Relaxed structures: amorphous In65Ga18Zn17 oxide

A learned potential made each cell by melting and quenching, and DFT then relaxed it at 0 K.

A cell of the glass, with its volume free (Ga7In27O58Zn7), relaxed in r2SCAN+rVV10:
99
Lattice="10.8534 0 0 0 10.8534 0 0 0 10.8534" pbc="T T T"
Zn 0.965 7.143 0.038
O 3.613 1.746 0.106
O 6.253 10.836 0.213
O 0.614 2.138 0.488
O 8.419 2.486 0.456
O 9.667 10.817 0.612
In 3.849 6.124 0.745
O 2.413 4.535 0.938
In 8.774 6.226 1.018
In 6.284 8.786 1.044
In 3.337 10.7 1.117
O 10.442 4.847 1.244
In 7.824 0.714 1.4
O 5.199 4.418 1.355
O 1.784 7.156 1.741
O 1.34 10.334 1.726
In 3.655 3.068 1.79
Ga 0.177 0.949 1.886
O 4.414 9.121 1.883
O 9.809 7.737 2.023
O 7.932 4.775 2.279
O 6.901 7.176 2.327
Zn 9.349 3.524 2.398
In 1.143 5.341 2.622
Ga 6.221 5.396 2.607
O 3.764 1.218 2.724
O 9.311 1.538 2.729
O 4.229 6.252 2.837
In 0.694 8.618 2.834
O 7.338 9.994 2.808
In 8.368 8.164 3.507
O 2.464 3.885 3.642
O 0.823 1.409 3.678
In 4.192 8.124 3.675
O 10.592 4.226 3.957
O 2.403 9.264 4.16
O 10.034 9.447 4.237
O 0.831 6.79 4.265
In 2.659 0.534 4.351
O 6.005 5.01 4.413
In 9.297 0.56 4.585
In 3.903 5.064 4.649
Ga 1.017 3.046 4.747
In 6.36 10.395 4.698
O 5.865 8.407 4.894
O 7.264 1.385 5.064
O 8.819 6.913 5.149
O 4.481 0.208 5.346
Ga 10.552 5.67 5.342
O 3.633 6.935 5.504
In 1.837 8.06 5.799
In 7.393 5.288 5.87
O 1.943 1.824 5.993
O 8.087 9.901 6.048
O 4.047 3.652 6.128
O 9.932 1.689 6.191
In 5.167 1.876 6.309
O 1.116 4.33 6.263
O 9.274 4.724 6.418
In 9.702 8.497 6.426
Zn 5.115 7.739 6.63
O 6.668 3.42 6.83
O 0.667 9.666 6.753
O 0.341 6.883 6.859
Zn 0.565 0.799 6.997
In 8.098 1.917 7.149
Ga 2.497 3.29 7.291
O 6.146 6.107 7.44
O 2.967 8.233 7.66
O 6.351 0.717 7.782
Ga 7.361 9.914 7.813
In 10.45 4.384 8.025
O 3.831 2.032 8.12
In 5.17 4.29 8.089
O 8.558 8.318 8.186
O 5.887 8.757 8.179
O 3.221 4.804 8.331
In 1.972 6.4 8.328
O 8.743 0.103 8.748
O 1.13 3.126 8.718
In 1.794 9.626 8.734
O 8.996 3.014 8.78
O 0.825 0.575 8.942
In 7.062 7.083 9.136
Zn 4.294 8.408 9.431
O 0.381 5.64 9.523
In 5.159 1.115 9.575
O 6.001 3.135 9.615
Zn 2.163 1.814 9.73
O 0.401 8.517 9.736
In 9.959 1.497 9.941
O 3.556 10.18 9.855
O 8.027 5.422 10.032
In 9.426 9.313 9.981
Ga 7.672 3.632 10.116
O 2.831 7.151 10.09
O 5.434 7.247 10.58
Zn 0.837 4.089 10.732
O 7.995 8.109 10.821

A cell of the glass, with its volume free (Ga8In26O58Zn7), relaxed in r2SCAN+rVV10:
99
Lattice="10.7954 0 0 0 10.7954 0 0 0 10.7954" pbc="T T T"
O 1.468 0.294 0.017
O 6.212 7.594 0.117
O 3.616 9.264 0.188
Ga 9.3 3.32 0.347
O 5.078 4.587 0.284
O 4.4 1.019 0.598
In 7.071 5.78 0.715
In 3.822 2.971 0.946
Zn 1.375 4.476 0.897
O 8.732 9.714 0.862
O 9.038 6.389 1.009
In 10.734 10.053 0.976
Zn 6.155 0.331 1.123
Ga 4.895 8.304 1.177
O 7.86 3.898 1.359
Zn 1.932 7.521 1.368
Zn 2.802 10.76 1.503
O 10.639 3.408 1.668
O 7.588 1.242 1.924
O 3.74 7.161 1.988
O 0.779 6.087 2.217
O 2.845 4.409 2.305
O 5.62 9.583 2.335
O 2.561 1.749 2.444
O 1.565 9.261 2.35
Zn 9.724 5.42 2.52
Ga 7.113 2.824 2.701
O 10.389 0.304 2.815
O 5.31 3.35 2.772
In 4.643 5.464 2.753
O 6.524 6.263 2.785
In 8.364 10.448 2.997
In 0.588 2.123 3.221
O 9.04 8.539 3.546
Ga 1.858 5.446 3.63
In 4.076 2.046 3.942
In 0.276 8.904 3.932
O 5.899 0.98 4.193
O 8.039 2.855 4.316
O 8.924 5.449 4.285
In 7.633 7.203 4.343
In 4.933 9.832 4.316
O 0.797 4.145 4.485
O 3.533 5.812 4.623
O 3.317 0.284 4.72
O 1.015 6.977 4.715
O 8.396 0.136 5.121
O 0.778 1.53 5.231
O 6.342 8.64 5.316
Ga 7.138 1.546 5.536
Ga 7.808 4.274 5.51
O 3.693 3.195 5.619
In 10.469 5.689 5.755
O 3.553 8.779 5.775
O 0.41 9.682 5.821
O 6.736 5.853 5.907
In 1.686 3.12 6.246
O 6.266 3.267 6.18
In 4.811 4.96 6.183
In 2.444 7.064 6.237
O 9.232 7.383 6.327
In 10.049 0.754 6.425
Zn 7.566 9.638 6.502
In 2.342 10.52 6.469
O 6.21 0.485 6.961
O 9.037 4.663 6.979
O 1.528 5.117 7.025
O 8.499 2.082 7.094
In 4.798 2.068 7.341
In 5.006 8.443 7.284
O 4.067 6.555 7.509
O 2.801 1.585 7.557
In 10.371 8.702 7.605
O 0.274 2.527 7.768
In 7.877 6.448 7.759
O 8.921 10.246 7.836
O 1.399 7.72 7.98
O 6.868 8.301 8.062
O 4.35 4.108 8.158
O 0.946 10.487 8.194
Ga 9.483 3.339 8.3
O 3.777 9.853 8.277
In 7.567 0.983 8.736
In 2.662 5.145 8.859
O 9.212 7.566 9.085
In 1.441 1.597 9.225
O 5.923 2.259 9.161
O 7.176 5.204 9.304
Ga 5.751 4.07 9.427
In 2.101 9.122 9.452
O 9.053 2.095 9.781
O 10.021 4.466 9.789
Zn 4.616 10.665 9.801
O 6.542 10.478 10.048
In 7.746 8.757 10.099
O 2.317 3.297 10.211
In 10.48 6.497 10.335
O 1.771 6 10.458
O 0.644 8.353 10.75

A cell of the glass, with its volume free (Ga7In27O58Zn7), relaxed in r2SCAN+rVV10:
99
Lattice="10.8218 0 0 0 10.8218 0 0 0 10.8218" pbc="T T T"
Ga 2.002 2.277 0.045
O 8.456 10.216 0.046
O 0.466 1.117 0.464
In 2.304 5.373 0.656
Ga 4.98 1.578 0.854
O 8.653 2.075 1.095
O 5.78 8.242 1.068
O 3.147 1.188 1.154
O 5.353 3.35 1.185
Ga 5.314 6.498 1.158
In 1.362 10.188 1.168
O 5.984 0.113 1.32
In 7.524 3.87 1.447
Zn 7.962 0.29 1.685
O 1.756 3.481 1.716
In 10.579 2.67 1.832
In 9.885 6.801 1.902
O 2.92 9.011 1.859
O 3.86 5.744 2.022
O 1.045 6.193 2.153
O 9.496 4.539 2.345
O 6.633 5.73 2.294
O 0.178 8.976 2.476
In 4.827 9.525 2.547
O 8.699 7.944 3.144
In 1.917 7.787 3.224
O 0.611 1.419 3.301
In 2.689 1.703 3.272
O 6.853 3.058 3.315
In 5.191 4.39 3.261
Zn 2.046 4.705 3.42
O 8.426 0.053 3.47
O 4.283 0.384 3.728
Ga 9.662 9.506 3.676
O 5.351 8.073 3.926
O 3.587 3.437 4.148
In 7.116 7.003 4.134
Ga 9.634 4.417 4.221
O 2.698 6.238 4.492
In 7.547 1.666 4.601
O 0.607 4.158 4.63
O 2.471 8.981 4.826
O 8.459 5.568 4.973
O 9.278 2.776 5.076
O 5.552 5.567 5.08
Zn 0.373 2.06 5.222
O 10.419 9.946 5.32
O 0.099 6.974 5.354
O 2.299 1.527 5.529
In 4.115 7.368 5.543
In 3.534 10.633 5.635
Zn 1.359 5.62 5.887
O 7.821 8.153 6.092
O 7.478 0.383 6.218
In 3.651 3.001 6.274
O 6.804 2.958 6.32
In 1.016 8.608 6.303
O 4.637 9.164 6.48
Ga 6.198 4.773 6.627
In 9.287 6.594 6.67
In 8.976 9.92 6.788
O 4.684 1.276 6.967
O 2.337 4.444 7.084
O 10.803 2.184 7.232
In 8.91 3.344 7.184
O 2.548 7.273 7.22
O 7.741 5.265 7.547
In 6.297 8.681 7.457
O 2.11 10.073 7.528
Ga 6.587 1.378 7.582
O 5.419 6.703 7.594
O 10.147 8.233 7.732
O 4.847 4.091 7.793
O 10.278 4.944 7.879
Zn 0.766 0.533 8.059
In 1.061 3.543 8.447
In 3.617 5.769 8.359
O 6.352 10.538 8.531
O 7.952 2.19 8.637
O 9.822 10.711 8.57
In 3.919 0.438 8.745
O 2.121 1.576 9.071
In 2.432 8.507 9.101
O 7.48 8.11 9.214
In 6.926 6.114 9.292
O 5.081 1.793 9.837
O 2.392 6.575 9.836
In 9.677 8.78 9.762
O 4.143 9.498 9.759
Zn 9.756 5.079 9.883
In 9.3 1.357 10.005
Zn 4.845 3.712 9.956
O 2.76 3.876 10.04
O 10.7 3.363 10.219
O 0.87 9.25 10.225
O 5.132 5.692 10.262
O 7.923 4.734 10.441
In 6.354 9.59 10.41
O 9.789 6.872 10.688

A cell of the glass, with its volume free (Ga7In27O58Zn7), relaxed in r2SCAN+rVV10:
99
Lattice="10.8595 0 0 0 10.8595 0 0 0 10.8595" pbc="T T T"
In 7.413 6.434 0.063
In 4.549 9.225 0.135
O 2.979 10.615 0.187
Ga 4.686 6.18 0.389
In 9.361 9.464 0.364
O 6.665 2.282 0.636
Zn 8.422 3.113 0.671
O 3.263 7.573 0.724
O 5.927 7.799 0.782
O 0.962 5.896 0.907
In 2.221 4.039 1.089
Ga 0.258 1.715 1.338
O 6.018 5.242 1.37
O 0.018 8.557 1.641
In 7.173 0.524 1.704
O 5.278 10.395 1.74
O 9.307 1.634 1.82
O 3.728 2.755 1.777
In 9.975 5.414 1.751
Zn 5.523 3.381 1.932
In 3.533 0.744 1.99
O 8.18 9.575 2.14
O 0.491 3.527 2.202
O 8.224 6.798 2.232
O 1.413 0.738 2.383
In 1.721 7.345 2.36
Zn 6.487 8.612 2.402
O 8.39 4.158 2.513
Ga 7.083 5.426 3.057
O 2.807 5.58 3.082
In 9.623 8.47 3.256
O 10.832 6.227 3.495
O 6.934 1.456 3.569
In 8.735 2.517 3.688
O 5.73 4.297 3.779
O 2.069 8.833 3.843
Ga 1.3 10.604 3.937
O 3.499 0.217 4.005
In 1.248 4.459 4.027
O 5.677 8.138 4.036
O 10.355 10.294 4.209
O 10.314 3.608 4.773
In 4.178 5.229 4.77
In 3.971 9.091 4.793
O 7.636 5.756 4.89
O 2.746 3.649 5.231
O 9.317 7.826 5.189
O 7.705 9.957 5.27
In 9.777 5.789 5.394
In 3.293 1.644 5.54
In 7.208 7.908 5.451
O 1.296 0.91 5.565
In 6.807 0.875 5.691
O 3.76 7.154 5.727
O 8.238 2.465 5.813
O 0.972 5.668 5.961
In 9.694 9.821 6.133
O 5.169 2.064 6.235
In 10.447 2.151 6.228
In 7.149 4.28 6.43
Zn 1.934 7.361 6.364
O 3.582 10.342 6.542
O 5.118 4.846 6.748
O 0.705 8.724 6.876
Zn 1.679 10.378 7.108
O 8.862 5.237 7.233
O 6.515 7.659 7.304
O 10.012 0.606 7.494
In 1.77 4.608 7.575
O 8.926 8.876 7.746
O 6.72 0.163 7.762
Ga 4.917 3.083 7.863
In 4.81 6.724 7.857
O 0.247 3.098 7.976
O 3.072 3.125 8.035
Zn 4.73 10.758 8.036
O 2.758 6.485 8.127
O 6.728 3.327 8.311
In 10.318 7.673 8.497
In 7.148 9.124 8.743
O 1.58 0.495 8.774
In 9.583 4.313 8.912
O 0.29 5.793 8.872
O 4.969 9.049 9.008
Ga 10.71 1.426 9.114
O 4.75 1.527 9.167
In 7.025 1.533 9.408
Zn 2.856 1.872 9.593
O 9.129 2.365 9.697
O 5.714 6.138 9.651
O 0.929 8.492 9.785
In 1.946 6.652 10.078
O 8.698 7.848 10.072
Ga 1.414 10.171 10.254
O 7.599 10.55 10.432
O 3.346 5.041 10.574
O 10.682 0.193 10.728
O 1.259 2.443 10.703
O 8.901 4.919 10.799

A cell of the glass, with its volume free (Ga8In26O58Zn7), relaxed in r2SCAN+rVV10:
99
Lattice="10.7662 0 0 0 10.7662 0 0 0 10.7662" pbc="T T T"
O 0.366 6.756 0.051
In 5.578 0.778 0.329
In 10.243 10.411 0.415
Ga 10.265 5.119 0.487
In 5.844 5.19 0.592
O 5.969 7.298 0.706
In 1.958 2.211 0.893
In 9.009 2.552 0.928
In 2.353 5.927 0.868
In 2.524 9.303 0.929
O 8.84 6.373 1.17
O 8.767 9.189 1.413
O 7.411 1.404 1.497
O 10.666 1.372 1.537
O 4.063 4.942 1.469
O 7.261 4.09 1.573
O 0.65 9.24 1.863
O 2.46 0.416 2.065
O 5.511 10.369 2.064
O 10.002 4.192 2.196
In 10.298 7.567 2.211
O 3.549 8.118 2.314
O 2.063 3.522 2.479
O 1.279 6.366 2.597
In 5.54 8.362 2.757
In 7.788 10.598 2.788
O 4.778 2.448 2.918
Zn 6.636 2.803 2.986
Zn 4.108 0.641 3.065
Ga 3.75 3.934 3.116
In 8.293 5.315 3.091
In 0.798 10.69 3.404
O 6.743 6.877 3.522
O 9.547 10.56 3.899
In 0.732 3.978 3.955
O 9.485 6.885 4.025
In 2.681 7.228 3.996
O 4.025 5.485 4.156
O 6.729 9.489 4.223
O 6.804 4.436 4.347
O 7.377 1.549 4.359
O 0.757 1.619 4.648
O 1.379 8.817 4.708
O 3.887 0.238 4.947
Ga 5.754 6.035 4.922
Zn 7.956 8.127 4.897
O 2.77 3.407 5.032
O 9.669 3.742 4.986
In 9.394 1.498 5.123
O 1.545 5.77 5.246
O 4.519 7.74 5.216
In 5.962 0.397 5.491
In 0.073 7.245 5.734
In 2.544 1.56 5.9
Zn 6.63 3.404 5.932
Ga 3.183 4.908 6.002
O 9.235 8.466 6.315
O 6.957 6.852 6.409
Zn 2.043 9.409 6.428
O 5.079 4.986 6.472
O 5.585 2.047 6.68
Ga 9.581 4.303 6.779
Ga 4.974 8.641 6.769
O 8.809 0.914 7.019
O 6.413 9.777 7.006
O 1.284 0.285 7.201
O 7.838 4.05 7.311
O 9.921 6.036 7.313
O 1.428 7.78 7.439
O 0.087 3.167 7.497
Ga 8.499 7.311 7.591
O 3.606 9.648 7.557
O 2.742 5.052 7.833
Ga 6.045 5.87 7.84
O 3.078 2.212 7.855
In 10.453 1.229 8.241
O 4.846 7.313 8.159
Zn 2.905 6.866 8.352
In 7.563 0 8.51
In 4.964 2.687 8.602
In 1.651 3.595 8.786
In 2.684 0.307 8.928
O 7.504 6.435 9.011
O 9.143 8.51 9.06
Zn 7.83 4.334 9.194
In 0.362 7.975 9.158
O 5.763 4.548 9.304
O 6.496 1.581 9.417
O 1.203 1.68 9.73
O 9.158 0.732 9.809
In 4.937 8.403 9.952
O 6.673 9.556 10.019
O 1.14 9.732 9.997
O 9.362 3.907 10.161
O 3.02 7.429 10.283
O 3.937 10.171 10.398
O 3.917 2.101 10.541
O 1.315 4.288 10.736
In 7.914 7.892 10.699

A cell of the glass, with its volume free (Ga7In27O58Zn7), relaxed in r2SCAN+rVV10:
99
Lattice="10.771 0 0 0 10.771 0 0 0 10.771" pbc="T T T"
O 8.815 2.53 0.05
In 5.962 6.711 0.011
Ga 0.379 7.719 0.015
In 4.676 0.402 0.144
O 1.143 1.493 0.078
O 6.239 4.698 0.268
O 1.296 6.199 0.525
In 8.756 8.931 0.568
Zn 10.042 1.088 0.744
Ga 1.801 10.513 0.664
O 8.294 0.078 0.816
O 3.462 4.05 0.938
O 6.09 1.838 1.014
Zn 10.634 4.748 1.061
O 7.27 7.762 1.245
In 2.966 7.135 1.447
In 2.165 2.597 1.633
In 7.451 3.612 1.591
O 3.131 0.755 1.732
O 10.269 7.977 1.708
O 5.243 9.876 1.836
O 8.917 5.069 1.854
O 4.933 6.624 2.048
O 2.289 9.097 2.103
In 6.881 0.419 2.376
O 0.461 3.471 2.449
O 0.1 0.459 2.49
In 4.322 4.701 2.73
In 6.114 8.087 2.962
O 8.056 2.02 3.134
In 9.296 6.683 3.079
Ga 3.776 10.286 3.066
O 2.673 6.089 3.331
O 6.153 4.116 3.396
In 0.745 9.491 3.506
O 3.02 3.245 3.651
In 10.083 1.879 3.821
O 7.201 9.745 3.873
O 5.038 0.892 4.108
O 7.475 6.894 4.077
In 1.386 4.541 4.207
O 4.435 8.776 4.198
O 10.017 8.365 4.273
O 2.375 0.07 4.43
O 10.476 5.774 4.608
In 6.586 2.404 4.757
Zn 3.326 1.815 4.895
Ga 6.818 5.376 4.876
O 8.011 3.952 5.099
In 3.385 7.105 5.178
O 0.243 3.022 5.266
O 9.645 0.412 5.382
In 8.61 9.316 5.414
O 5.143 5.927 5.522
O 1.757 8.473 5.471
In 5.67 10.035 5.482
Zn 0.229 7.255 5.881
O 2.268 5.444 6.002
In 9.712 4.396 6.132
Ga 2.439 10.105 6.182
O 6.917 0.911 6.348
O 5.464 3.19 6.342
O 6.895 8.724 6.565
O 3.076 2.167 6.784
In 3.713 4.269 6.884
O 7.404 5.825 6.883
O 4.162 10.399 6.871
O 9.747 8.411 6.989
In 8.944 1.258 7.147
O 4.116 7.671 7.199
O 10.464 5.844 7.415
Ga 5.738 6.741 7.362
In 5.107 1.39 7.745
O 8.664 3.33 7.721
Zn 6.777 4.02 7.679
O 1.562 10.487 7.752
In 8.724 6.899 8.091
O 5.105 5.151 8.31
O 10.645 1.872 8.391
Zn 7.051 9.45 8.396
In 10.647 9.553 8.523
In 1.922 1.823 8.609
O 8.738 10.523 8.612
O 2.553 4.042 8.741
In 1.26 5.597 8.886
O 6.75 7.492 8.927
In 3.306 8.516 8.858
O 6.3 2.653 8.991
O 1.329 7.718 8.995
Ga 9.677 3.164 9.309
O 5.98 10.724 9.305
O 3.818 1.817 9.533
O 9.521 7.768 9.785
O 10.485 4.643 9.918
In 4.65 3.771 9.982
Zn 7.311 1.335 10.119
O 3.102 9.984 10.225
O 3.983 7.221 10.358
O 0.289 9.675 10.654
